Relaxed surfaces of In23GdAs8Se24 (Cm)

Miller indices refer to the conventional cell with roughly a = 14.5 Å, b = 16.6 Å, c = 13.8 Å, beta = 100.0°. A slab's termination, or an adsorbate's site, needn't be the most stable one. Unless it was free, the lattice is the bulk crystal's, which may come from another functional.

A (001) slab (8 As, 1 Gd, 23 In and 24 Se atoms, net moment 7 μB), relaxed in r2SCAN+rVV10 with the first 21 atoms held:
56
Lattice="11.0294 0 0 -1.4945 10.9277 0 0 0 26.5435" pbc="T T F"
As 1.613 1.849 11.764
As 9.496 4.577 11.773
As 6.477 7.423 11.826
As 3.248 10.028 11.773
Se 8.701 0.624 11.899
Se -0.56 8.705 11.899
Se 5.596 3.303 11.959
Se 2.514 5.992 11.959
Gd 8.143 9.332 13.288
In 5.892 6.752 14.275
In 1.596 1.829 14.367
In 9.382 4.338 14.365
In 3.026 9.883 14.365
Se 4.105 1.469 15.14
Se 7.755 2.545 15.067
Se 0.9 4.266 15.14
Se 8.551 6.836 15.097
Se 1.471 8.028 15.067
Se 5.615 9.399 15.097
Se 4.391 5.032 15.245
Se 9.523 10.914 15.193
Se 8.277 9.487 8.006
In 3.951 1.272 8.15
Se 10.177 2.168 8.145
In 0.725 4.087 8.15
Se 0.769 10.377 8.145
Se 7.137 5.009 8.218
In 8.628 7.001 8.234
Se 3.996 7.75 8.218
In 5.767 9.497 8.234
Se 6.558 1.145 8.334
Se 3.362 3.854 8.256
Se 0.246 6.653 8.334
In 10.279 2.315 10.737
In 0.901 10.498 10.737
In 7.132 5.136 10.805
In 4.122 7.762 10.805
In 6.328 0.987 11.036
In 3.235 3.707 10.963
In 0.12 6.404 11.036
In 7.943 2.82 17.632
In 1.717 8.252 17.632
In 3.808 1.202 17.844
In 0.674 3.936 17.844
In 4.798 5.499 17.768
In 0.086 0.099 17.885
In 8.554 6.668 17.863
In 5.447 9.379 17.863
Se 6.318 0.897 18.562
Se 0.033 6.381 18.562
Se 7.939 9.098 18.622
Se 3.14 3.598 18.695
As 10.132 2.248 18.978
As 7.055 4.902 18.97
As 3.901 7.654 18.97
As 0.855 10.343 18.978

A (20-1) slab (16 As, 2 Gd, 46 In and 48 Se atoms, net moment 14 μB), relaxed in r2SCAN+rVV10 with the first 48 atoms held:
112
Lattice="16.6211 0 0 -8.3106 14.4283 0 0 0 30.144" pbc="T T F"
Se 4.133 5.06 11.952
Se 12.488 5.06 11.952
As -4.165 12.129 11.974
As 0 12.125 11.989
As 4.165 12.129 11.974
As 8.311 12.232 12.107
Se 6.183 1.33 12.151
Se 10.438 1.33 12.151
Gd 0 0.021 14.016
In -2.119 8.644 14.376
In 2.119 8.644 14.376
In 6.369 8.751 14.397
In 10.252 8.751 14.397
In 8.311 4.896 14.534
In 0 4.962 14.542
In 4.2 4.772 14.595
In 12.421 4.772 14.595
In 0 12.131 14.601
In -4.115 12.162 14.565
In 4.115 12.162 14.565
Se 8.311 2.377 14.828
Se 4.141 2.321 15.205
Se 12.48 2.321 15.205
As 6.225 6.241 15.33
As 10.396 6.241 15.33
Se 0 2.512 15.368
As -2.131 6.189 15.358
As 2.131 6.189 15.358
Se 8.311 10.037 15.439
Se -2.045 13.535 15.431
Se 2.045 13.535 15.431
Se -6.146 13.487 15.472
Se 6.146 13.487 15.472
Se 0 9.732 15.608
Se -4.166 9.778 15.61
Se 4.166 9.778 15.61
In 8.311 2.216 17.302
In 4.093 2.458 17.721
In 12.528 2.458 17.721
In 0 2.54 17.949
In 6.255 6.101 17.919
In 10.366 6.101 17.919
In -2.066 6.133 17.952
In 2.066 6.133 17.952
In -6.224 13.129 18.06
In 6.224 13.129 18.06
In -2 13.18 18.083
In 2 13.18 18.083
Se 8.311 14.41 7.953
In 0 2.522 8.178
In 4.158 2.408 8.257
In 8.311 2.417 8.295
In 12.463 2.408 8.257
As -2.113 4.011 8.348
As 2.113 4.011 8.348
As 6.225 3.962 8.34
As 10.397 3.962 8.34
Se -4.239 14.305 8.431
Se 4.239 14.305 8.431
Se 0 14.319 8.518
In 8.311 14.297 10.442
In 4.21 0.118 10.933
In 12.411 0.118 10.933
In 8.311 0.183 11.026
In -2.083 3.758 10.951
In 2.083 3.758 10.951
In 6.214 3.758 10.961
In 10.407 3.758 10.961
In -2.086 10.69 11.563
In 2.086 10.69 11.563
In 6.312 10.733 11.635
In 10.309 10.733 11.635
Se 8.311 5.078 11.836
Se -2.045 8.251 11.825
Se 2.045 8.251 11.825
Se 6.159 8.294 11.845
Se 10.462 8.294 11.845
Se 1.922 1.198 11.893
Se 14.7 1.198 11.893
Se 0 5.035 11.886
Se 6.277 10.619 18.595
Se 10.344 10.619 18.595
As 8.311 0.136 18.749
Se 6.371 3.479 18.735
Se 10.251 3.479 18.735
As 0 0.066 18.842
As 4.148 0.071 18.794
As 12.473 0.071 18.794
Se 0 7.373 18.792
Se 4.185 7.208 18.908
Se 12.436 7.208 18.908
Se -2.115 3.68 18.954
Se 2.115 3.68 18.954
Se 8.311 7.084 19.071
Se -2.042 10.95 19.231
Se 2.042 10.95 19.231
Gd 8.311 1.966 20.78
In -6.165 11.324 20.963
In 6.165 11.324 20.963
In 3.948 0.209 21.417
In 12.673 0.209 21.417
In 0 0.312 21.492
In -1.822 12.058 21.532
In 1.822 12.058 21.532
Se 6.458 0.378 22.107
Se 10.163 0.378 22.107
Se 8.311 12.058 22.281
Se 2.046 1.473 22.473
Se 14.576 1.473 22.473
Se -4.351 12.137 22.544
Se 4.351 12.137 22.544
Se 0 11.246 23.096
